Relaxed structures: amorphous Ni77Zr16Al7

A learned potential made each cell by melting and quenching, and DFT then relaxed it at 0 K.

A cell of the glass, with its volume free (Al6Ni75Zr16), relaxed in r2SCAN:
97
Lattice="10.6604 0 0 0 10.6604 0 0 0 10.6604" pbc="T T T"
Ni 3.011 1.28 0.147
Zr 1.244 7.872 0.239
Ni 9.914 9.601 0.28
Zr 8.057 0.914 0.789
Ni 1.509 3.097 0.812
Al 0.594 0.841 1.035
Ni 2.86 9.728 1.046
Ni 7.732 8.964 1.093
Ni 5.714 4.024 1.2
Zr 10.013 5.322 1.196
Ni 2.253 5.566 1.292
Zr 6.993 6.482 1.443
Ni 5.301 8.627 1.383
Al 4.76 0.542 1.575
Ni 9.688 2.744 1.572
Ni 4.507 5.895 1.708
Ni 3.817 2.8 1.872
Ni 9.667 7.901 2.009
Ni 3.033 7.704 2.174
Ni 7.801 4.135 2.346
Ni 6.302 2.178 2.436
Ni 2.479 0.94 2.619
Ni 9.257 10.201 2.604
Ni 6.613 10.375 2.825
Ni 0.858 6.748 2.895
Zr 1.493 3.812 3.149
Ni 4.1 9.609 3.145
Zr 1.104 9.467 3.233
Ni 0.076 1.459 3.414
Ni 8.376 1.605 3.379
Ni 9.141 6.054 3.459
Ni 5.193 7.39 3.472
Ni 2.943 5.93 3.644
Ni 9.597 3.716 3.823
Zr 4.832 4.09 3.804
Zr 7.724 8.346 3.925
Ni 4.825 1.134 4.014
Ni 6.83 5.737 4.123
Ni 2.838 2.225 4.594
Ni 7.162 3.262 4.569
Ni 10.157 7.933 4.554
Ni 3 8.081 4.569
Ni 0.521 5.624 4.98
Ni 9.598 10.431 4.988
Ni 3.064 10.476 5.035
Ni 5.388 9.144 5.128
Zr 6.937 0.583 5.399
Ni 0.586 3.183 5.45
Ni 4.445 6.316 5.429
Al 1 0.796 5.508
Ni 2.704 4.464 5.461
Ni 9.156 2.173 5.644
Ni 1.257 8.988 5.917
Zr 8.671 5.113 5.981
Ni 4.743 2.668 6.135
Ni 6.699 7.151 6.104
Ni 5.92 4.724 6.234
Ni 8.345 8.979 6.375
Ni 2.254 6.72 6.503
Ni 4.677 0.351 6.709
Ni 10.342 7.147 6.71
Ni 3.711 8.837 6.751
Ni 2.425 2.434 6.902
Ni 7.085 2.733 6.861
Ni 8.556 0.711 7.423
Ni 2.241 0.091 7.467
Ni 0.107 1.714 7.455
Zr 0.902 4.57 7.546
Ni 3.702 4.614 7.492
Ni 6.21 9.236 7.533
Ni 9.024 3.18 7.924
Zr 4.905 6.887 7.935
Zr 10.38 9.558 7.93
Al 8.177 7.366 8.125
Ni 7.156 5.235 8.153
Ni 2.001 8.407 8.268
Ni 5.528 3.49 8.435
Al 6.393 1 8.479
Ni 3.917 1.71 8.54
Ni 2.591 6.256 8.932
Ni 0.21 6.955 8.905
Ni 1.61 2.019 9.147
Ni 9.35 5.265 9.066
Ni 8.073 9.683 9.204
Zr 4.028 9.814 9.292
Ni 9.858 0.889 9.55
Ni 1.432 10.33 9.778
Al 10.316 3.12 9.92
Ni 6.41 7.966 9.876
Zr 7.497 3.692 10.127
Zr 3.546 3.986 10.083
Ni 1.016 4.997 10.064
Ni 5.619 5.601 10.054
Ni 8.975 7.416 10.386
Ni 5.472 1.984 10.499
Ni 3.975 7.403 10.53
Ni 6.149 10.263 10.515

A cell of the glass, with its volume free (Al8Ni78Zr16), relaxed in r2SCAN:
102
Lattice="10.8081 0 0 0 10.8081 0 0 0 10.8081" pbc="T T T"
Ni 2.899 8.099 0.041
Zr 0.636 2.118 0.307
Ni 0.529 8.771 0.328
Ni 6.521 10.112 0.255
Ni 7.154 7.227 0.419
Ni 3.53 2.027 0.639
Ni 4.787 6.482 0.604
Ni 9.146 3.49 0.842
Zr 8.203 1.133 0.996
Ni 0.197 4.909 0.967
Al 2.453 5.894 1.014
Al 6.991 4.729 1.304
Ni 4.924 8.761 1.351
Zr 8.969 8.811 1.389
Ni 4.44 4.346 1.46
Ni 5.969 2.492 1.65
Ni 2.192 3.64 1.726
Ni 8.998 6.204 1.747
Ni 10.78 10.645 1.772
Ni 0.567 7.272 1.99
Ni 4.603 0.412 2.097
Ni 2.021 1.23 2.352
Zr 2.284 9.514 2.383
Ni 3.432 7.292 2.578
Ni 6.707 9.798 2.576
Ni 10.216 1.959 2.668
Zr 6.058 7.149 3.006
Al 9.873 4.313 3.102
Ni 1.193 5.338 3.055
Ni 3.907 2.566 3.155
Ni 8.016 2.707 3.165
Ni 8.829 10.636 3.368
Ni 5.927 4.03 3.467
Ni 8.348 8.113 3.72
Ni 4.575 9.401 3.725
Ni 1.357 3.046 3.766
Ni 7.853 5.505 3.815
Ni 10.718 8.912 3.829
Zr 3.522 4.962 3.869
Ni 10.096 6.568 3.965
Zr 6.038 1.106 4.109
Al 1.658 7.224 4.4
Zr 0.482 0.5 4.494
Ni 3.286 0.694 4.452
Ni 4.058 7.418 4.927
Ni 6.84 9.569 4.941
Ni 10.118 2.978 5.04
Ni 2.302 9.367 5.015
Ni 5.694 5.706 5.233
Ni 8.636 1.146 5.288
Ni 0.979 5.047 5.412
Ni 4.814 3.463 5.648
Zr 7.46 3.551 5.608
Ni 9.071 9.455 5.6
Ni 9.436 5.245 5.791
Zr 2.165 2.832 6.056
Zr 7.753 7.069 6.066
Ni 0.05 7.299 6.191
Zr 4.57 9.663 6.334
Ni 3.429 5.542 6.351
Ni 0.396 9.658 6.538
Ni 4.484 1.398 6.599
Ni 2.257 0.27 6.701
Ni 6.791 0.63 6.657
Ni 10.687 1.48 6.816
Ni 2.522 7.699 6.856
Ni 5.138 7.221 7.132
Ni 10.234 3.733 7.294
Ni 7.049 9.192 7.402
Ni 8.362 2.235 7.51
Al 5.713 4.915 7.528
Ni 9.355 8.344 7.74
Al 9.196 10.693 7.738
Ni 1.41 5.223 7.831
Ni 3.622 3.758 7.959
Ni 8.05 4.61 8.024
Ni 5.971 2.535 8.093
Ni 9.975 6.072 8.075
Ni 1.187 2.791 8.48
Ni 0.794 0.379 8.619
Ni 7.626 6.978 8.643
Ni 5.435 10.778 8.58
Zr 0.878 8.474 8.728
Ni 3.217 9.439 8.667
Zr 3.264 1.399 8.873
Zr 3.412 6.22 9.009
Ni 7.564 0.744 9.222
Ni 9.683 2.015 9.356
Zr 5.546 8.312 9.468
Ni 10.541 4.282 9.574
Ni 8.104 9.208 9.598
Ni 6.223 5.488 9.764
Ni 7.402 3.154 9.989
Al 4.861 3.617 10.065
Ni 2.337 4.057 10.135
Ni 0.941 6.326 10.052
Ni 9.558 7.399 10.134
Ni 9.976 10.575 10.246
Ni 8.573 5.346 10.288
Ni 5.651 1.417 10.426
Ni 1.79 10.668 10.745
Al 4.077 10.393 10.761

A cell of the glass, with its volume free (Al6Ni76Zr16), relaxed in r2SCAN:
98
Lattice="10.6945 0 0 0 10.6945 0 0 0 10.6945" pbc="T T T"
Ni 7.799 3.614 0.03
Ni 9.622 2.081 0.088
Ni 7.377 0.983 0.237
Ni 4.46 8.35 0.198
Ni 0.724 6.058 0.581
Ni 6.712 9.338 0.557
Ni 6.65 6.918 0.688
Zr 9.38 10.181 0.664
Ni 5.675 4.631 0.768
Ni 0.938 3.319 0.91
Ni 4.931 0.411 1.021
Ni 9.046 6.07 0.974
Ni 0.665 1.057 1.36
Zr 2.917 4.727 1.359
Zr 2.515 9.848 1.404
Ni 2.518 7.282 1.591
Ni 4.536 2.704 1.763
Ni 10.268 7.981 1.76
Al 6.908 2.575 2.039
Ni 7.365 5.214 2.34
Ni 8.936 1.329 2.415
Zr 9.647 3.873 2.376
Ni 6.873 0.087 2.455
Ni 2.434 2.022 2.525
Ni 5.189 9.144 2.455
Zr 4.912 6.637 2.611
Zr 7.774 8.019 2.802
Ni 0.41 6.118 2.903
Ni 10.65 10.108 2.903
Ni 1.369 8.286 3.304
Ni 5.644 4.069 3.383
Ni 0.369 1.791 3.55
Ni 1.345 4.038 3.537
Zr 4.501 0.868 3.68
Ni 2.639 6.139 3.775
Ni 2.058 0.029 3.975
Ni 3.539 3.542 3.968
Ni 9.064 5.929 4.039
Ni 3.487 8.77 4.01
Ni 8.528 10.243 4.01
Ni 9.914 8.262 4.211
Ni 7.847 3.799 4.333
Ni 6.902 1.58 4.428
Ni 6.78 5.924 4.59
Ni 6.231 9.941 4.722
Ni 9.165 1.832 4.761
Ni 5.458 7.822 4.924
Ni 4.55 5.566 5.052
Ni 10.261 3.91 5.186
Ni 10.597 10.677 5.201
Zr 0.622 6.42 5.516
Ni 7.889 7.958 5.531
Ni 1.483 8.978 5.531
Zr 1.784 2.098 5.688
Ni 2.46 4.634 5.784
Zr 5.365 3.333 5.926
Ni 3.236 7.218 6.029
Zr 3.676 9.813 6.414
Ni 7.774 2.634 6.509
Zr 8.287 10.541 6.529
Ni 5.777 0.804 6.561
Zr 8.367 5.254 6.581
Ni 10.105 8.459 6.56
Ni 10.205 2.085 6.825
Ni 6.162 6.628 6.946
Ni 6.14 9.025 7.069
Ni 0.418 4.364 7.409
Ni 0.762 10.593 7.358
Ni 4.48 5.152 7.497
Ni 2.682 3.345 7.823
Ni 1.577 8.187 7.817
Al 2.393 5.884 7.86
Ni 8.276 7.696 7.925
Ni 2.726 0.925 8.08
Ni 4.715 2.217 8.206
Ni 4.136 7.873 8.236
Ni 8.954 3.499 8.459
Ni 6.395 4.071 8.525
Ni 9.456 0.913 8.74
Al 7.191 1.793 8.664
Al 10.056 9.289 8.73
Ni 0.622 2.448 8.948
Zr 10.518 6.483 8.881
Ni 7.719 9.955 9.076
Ni 6.369 7.945 9.233
Zr 5.149 10.407 9.202
Ni 2.739 9.537 9.386
Al 7.75 5.74 9.538
Ni 4.054 4.073 9.647
Ni 1.667 4.513 9.659
Ni 0.861 0.208 9.829
Al 4.89 6.194 9.826
Ni 2.548 6.996 9.921
Ni 10.043 4.391 10.235
Ni 8.661 7.989 10.325
Ni 5.571 2.412 10.386
Zr 2.847 1.892 10.452
Ni 0.729 8.448 10.499

A cell of the glass, with its volume free (Al8Ni78Zr16), relaxed in r2SCAN:
102
Lattice="10.8233 0 0 0 10.8233 0 0 0 10.8233" pbc="T T T"
Ni 0.601 5.36 0.035
Ni 4.272 3.338 0.178
Ni 1.927 3.335 0.31
Ni 1.771 9.955 0.48
Zr 4.124 0.838 0.631
Ni 6.231 9.052 0.571
Ni 6.192 4.696 0.717
Ni 10.46 2.809 0.994
Zr 8.985 5.171 0.955
Zr 3.104 5.598 1.108
Ni 6.84 0.627 1.204
Ni 3.908 8.283 1.199
Ni 8.084 2.829 1.309
Zr 9.904 0.262 1.423
Al 5.85 6.852 1.487
Ni 8.215 7.681 1.477
Ni 1.617 1.27 1.599
Ni 5.76 2.75 2.033
Ni 0.296 6.401 2.197
Al 1.703 8.256 2.209
Ni 3.294 2.746 2.36
Ni 1.046 4.143 2.357
Ni 10.105 8.708 2.501
Ni 3.15 10.224 2.531
Ni 7.887 9.845 2.574
Ni 4.531 4.666 2.798
Al 5.316 9.303 2.843
Ni 9.505 3.895 3.129
Ni 5.07 0.801 3.215
Ni 0.908 10.395 3.2
Ni 0.122 1.989 3.298
Zr 7.627 1.565 3.523
Zr 6.88 4.917 3.549
Ni 2.409 6.044 3.527
Ni 9.112 6.537 3.476
Ni 6.979 7.784 3.452
Ni 4.776 6.846 3.593
Ni 2.705 1.119 4.029
Ni 3.145 8.283 4.133
Ni 9.622 0.074 4.178
Ni 4.829 2.876 4.334
Ni 0.231 5.369 4.37
Ni 0.503 7.854 4.395
Ni 8.9 8.726 4.598
Zr 2.155 3.568 4.676
Ni 6.708 9.963 4.712
Ni 4.286 10.191 5.017
Ni 8.858 4.863 5.201
Ni 4.36 5.153 5.224
Al 1.78 9.721 5.316
Ni 0.783 0.972 5.372
Ni 7.533 6.86 5.405
Ni 7.251 3.043 5.522
Ni 5.81 1.203 5.622
Zr 9.831 2.613 5.654
Zr 2.268 6.584 6.045
Ni 8.076 0.546 6.084
Zr 5.306 7.939 6.16
Ni 6.581 5.032 6.373
Ni 9.989 9.958 6.433
Zr 9.803 6.901 6.454
Zr 3.395 1.234 6.644
Ni 0.449 4.691 6.604
Ni 7.726 8.911 6.647
Ni 5.033 3.274 6.718
Ni 2.85 4.189 7.118
Ni 0.867 8.442 7.098
Ni 3.256 9.365 7.144
Ni 1.139 2.435 7.273
Ni 5.725 10.408 7.328
Ni 8.786 4.365 7.503
Ni 4.663 5.812 7.516
Ni 1.137 10.82 7.5
Ni 7.46 6.598 7.822
Ni 9.866 1.312 7.873
Zr 7.309 2.262 7.96
Ni 8.258 10.473 8.295
Ni 3.064 7.269 8.353
Ni 9.253 8.24 8.538
Ni 0.817 6.619 8.638
Ni 6.674 8.681 8.731
Ni 4.915 1.601 8.859
Al 0.664 4.162 8.857
Ni 2.891 2.76 9.043
Al 5.097 4.078 8.996
Ni 2.983 0.231 9.065
Ni 1.598 9.112 9.103
Ni 9.494 5.858 9.236
Ni 7.339 4.744 9.427
Ni 2.85 5.173 9.447
Ni 10.331 10.216 9.438
Zr 4.28 8.989 9.562
Al 6.488 0.074 9.741
Ni 9.346 3.416 9.694
Zr 0.848 1.405 9.858
Ni 5.077 6.46 9.922
Ni 8.688 1.198 10.169
Al 7.519 7.094 10.164
Ni 6.534 2.514 10.445
Ni 2.149 7.42 10.617
Ni 8.373 9.578 10.69
Zr 10.497 7.953 10.803

A cell of the glass, with its volume free (Al6Ni76Zr16), relaxed in r2SCAN:
98
Lattice="10.7104 0 0 0 10.7104 0 0 0 10.7104" pbc="T T T"
Ni 9.535 6.972 0.089
Ni 4.794 5.057 0.179
Zr 7.442 5.252 0.275
Ni 3.584 3.029 0.413
Ni 1.179 7.048 0.446
Ni 3.546 7.138 0.604
Ni 9.318 3.676 0.888
Ni 6.737 0.585 0.974
Zr 1.098 2.755 1.249
Zr 0.665 10.137 1.249
Ni 8.549 9.585 1.348
Ni 9.41 1.239 1.541
Ni 5.707 6.927 1.459
Ni 2.923 0.766 1.611
Ni 5.13 1.944 1.83
Ni 2.387 5.197 1.853
Al 3.945 9.153 1.947
Ni 7.373 2.755 1.978
Ni 8.047 7.14 2.116
Ni 10.294 8.097 2.211
Zr 10.403 5.587 2.406
Zr 5.28 4.382 2.5
Ni 1.942 7.968 2.465
Ni 6.357 9.079 2.459
Ni 3.193 2.838 2.799
Ni 7.877 4.869 2.821
Ni 9.622 3.082 3.094
Ni 3.863 6.782 3.098
Ni 4.741 0.241 3.218
Zr 7.492 0.63 3.445
Ni 0.848 1.457 3.437
Ni 10.088 10.392 3.449
Ni 1.227 3.846 3.708
Ni 2.262 10.128 3.671
Al 8.535 8.637 3.773
Ni 1.603 6.265 3.997
Ni 3.392 4.761 4.147
Zr 6.185 6.983 4.204
Ni 5.47 2.396 4.309
Ni 4.392 8.899 4.33
Al 0.545 8.52 4.542
Ni 8.684 6.23 4.628
Ni 9.5 1.692 4.898
Zr 2.985 1.651 4.997
Zr 7.578 3.702 5.09
Ni 10.094 4.256 5.146
Ni 6.785 9.446 5.21
Ni 4.954 0.212 5.524
Ni 9.078 10.203 5.57
Ni 0.734 0.085 5.692
Ni 0.809 2.527 5.786
Ni 0.037 6.431 5.83
Ni 1.764 4.739 5.886
Ni 7.196 1.191 5.996
Zr 2.836 7.214 6.14
Ni 2.92 9.707 6.112
Zr 4.642 4.605 6.209
Ni 5.221 8.126 6.47
Ni 6.71 6.073 6.674
Zr 8.706 7.971 6.659
Ni 5.273 2.318 6.821
Ni 8.917 5.113 6.966
Ni 0.789 8.46 6.974
Ni 2.834 3.022 7.175
Zr 9.309 2.031 7.426
Ni 3.577 0.784 7.567
Ni 5.774 10.467 7.562
Ni 0.43 3.918 7.738
Ni 8.075 10.438 7.675
Ni 10.38 10.281 7.845
Ni 1.177 1.428 7.859
Ni 2.75 5.275 7.94
Al 6.851 4.05 8.201
Ni 6.642 8.392 8.342
Ni 1.999 9.955 8.324
Ni 4.161 9.093 8.435
Zr 0.166 6.381 8.507
Ni 6.691 1.635 8.582
Ni 7.977 6.406 8.782
Ni 4.438 3.678 8.856
Zr 5.001 6.582 8.925
Ni 2.453 7.502 9.007
Ni 8.98 8.627 9.111
Ni 9.11 4.229 9.186
Ni 2.028 3.181 9.364
Ni 10.521 2.379 9.748
Ni 0.479 8.834 9.697
Al 7.224 10.162 9.807
Ni 9.63 0.108 9.997
Zr 4.409 0.751 9.995
Ni 1.722 0.854 10.095
Ni 2.597 5.291 10.192
Al 8.177 2.073 10.321
Ni 0.351 4.803 10.534
Ni 5.997 3.003 10.567
Ni 2.776 9.34 10.56
Ni 7.319 7.863 10.676
Ni 5.251 8.969 10.67

A cell of the glass, with its volume free (Al8Ni78Zr16), relaxed in r2SCAN:
102
Lattice="10.8285 0 0 0 10.8285 0 0 0 10.8285" pbc="T T T"
Ni 6.293 2.403 0.324
Ni 9.586 4.111 0.469
Zr 7.624 5.896 0.498
Zr 3.02 6.628 0.638
Ni 5.239 4.714 0.747
Ni 8.823 1.862 0.797
Ni 9.403 7.942 0.811
Zr 0.707 10.359 0.772
Ni 4.904 0.568 0.929
Ni 0.293 2.213 0.995
Ni 9.05 10.304 1.104
Al 10.805 6.114 1.245
Ni 3.173 9.445 1.215
Ni 2.62 1.17 1.317
Ni 7.224 8.92 1.418
Ni 5.408 7.266 1.518
Ni 2.731 4.013 1.631
Ni 7.473 3.512 1.952
Ni 1.247 8.067 2.049
Ni 0.454 4.132 2.319
Zr 7.16 0.931 2.534
Ni 5.182 9.63 2.492
Ni 9.08 5.09 2.616
Ni 6.528 5.452 2.784
Ni 8.352 7.328 2.816
Ni 10.012 0.67 2.898
Zr 4.763 3.06 2.864
Ni 4.19 5.604 2.873
Ni 10.186 9.022 2.886
Ni 1.844 6.037 2.984
Ni 3.48 7.992 3.06
Ni 3.935 0.628 3.198
Ni 1.72 10.178 3.188
Zr 1.424 1.99 3.346
Ni 9.265 2.849 3.395
Ni 10.509 6.776 3.68
Ni 8.125 9.759 3.73
Zr 6.236 7.982 3.966
Ni 2.579 4.159 4.131
Ni 6.709 3.296 4.438
Ni 1.482 8.155 4.522
Al 7.98 5.464 4.641
Ni 6.013 0.049 4.651
Zr 0.05 4.549 4.803
Ni 8.331 1.125 4.947
Ni 5.574 5.697 4.948
Al 3.252 6.471 4.966
Ni 8.941 7.824 5.118
Zr 3.584 9.704 5.073
Zr 10.462 10.164 5.111
Ni 1.906 0.711 5.408
Ni 4.289 1.637 5.391
Ni 10.584 1.966 5.373
Ni 4.263 4.003 5.67
Ni 8.712 3.399 5.811
Ni 2.013 2.897 6.094
Al 0.17 7.11 6.249
Ni 4.914 7.973 6.181
Al 7.689 9.705 6.18
Ni 7.067 6.969 6.327
Ni 2.004 5.179 6.596
Ni 9.084 5.673 6.714
Ni 6.646 4.53 6.762
Ni 1.513 9.685 6.813
Zr 6.58 1.913 6.851
Ni 2.494 7.572 6.954
Ni 5.556 10.429 7.028
Ni 10.714 3.733 7.216
Ni 9.116 1.573 7.419
Ni 0.67 1.332 7.549
Zr 4.539 5.961 7.608
Ni 9.966 10.148 7.555
Zr 3.206 0.938 7.698
Ni 8.817 7.96 7.659
Ni 4.417 3.19 7.82
Ni 3.861 9.246 7.935
Ni 6.257 8.342 8.076
Ni 8.466 3.913 8.232
Ni 0.513 8.111 8.272
Ni 1.981 3.544 8.427
Ni 7.689 10.467 8.475
Ni 7.393 6.089 8.555
Ni 1.845 6.157 8.856
Zr 10.111 5.899 9.14
Ni 1.079 10.234 9.068
Ni 5.522 1.017 9.202
Al 6.194 4.005 9.277
Ni 7.804 1.989 9.405
Al 10.33 2.868 9.394
Ni 2.682 8.355 9.603
Ni 9.769 0.611 9.727
Ni 3.646 4.883 9.704
Al 9.623 9.114 9.654
Ni 1.445 1.605 9.884
Ni 5.456 6.605 9.92
Ni 7.587 8.072 9.976
Ni 3.194 10.751 10.043
Zr 5.258 9.214 10.315
Zr 3.77 2.591 10.436
Ni 0.7 7.748 10.546
Ni 1.181 4.335 10.57
Ni 7.174 0.118 10.768
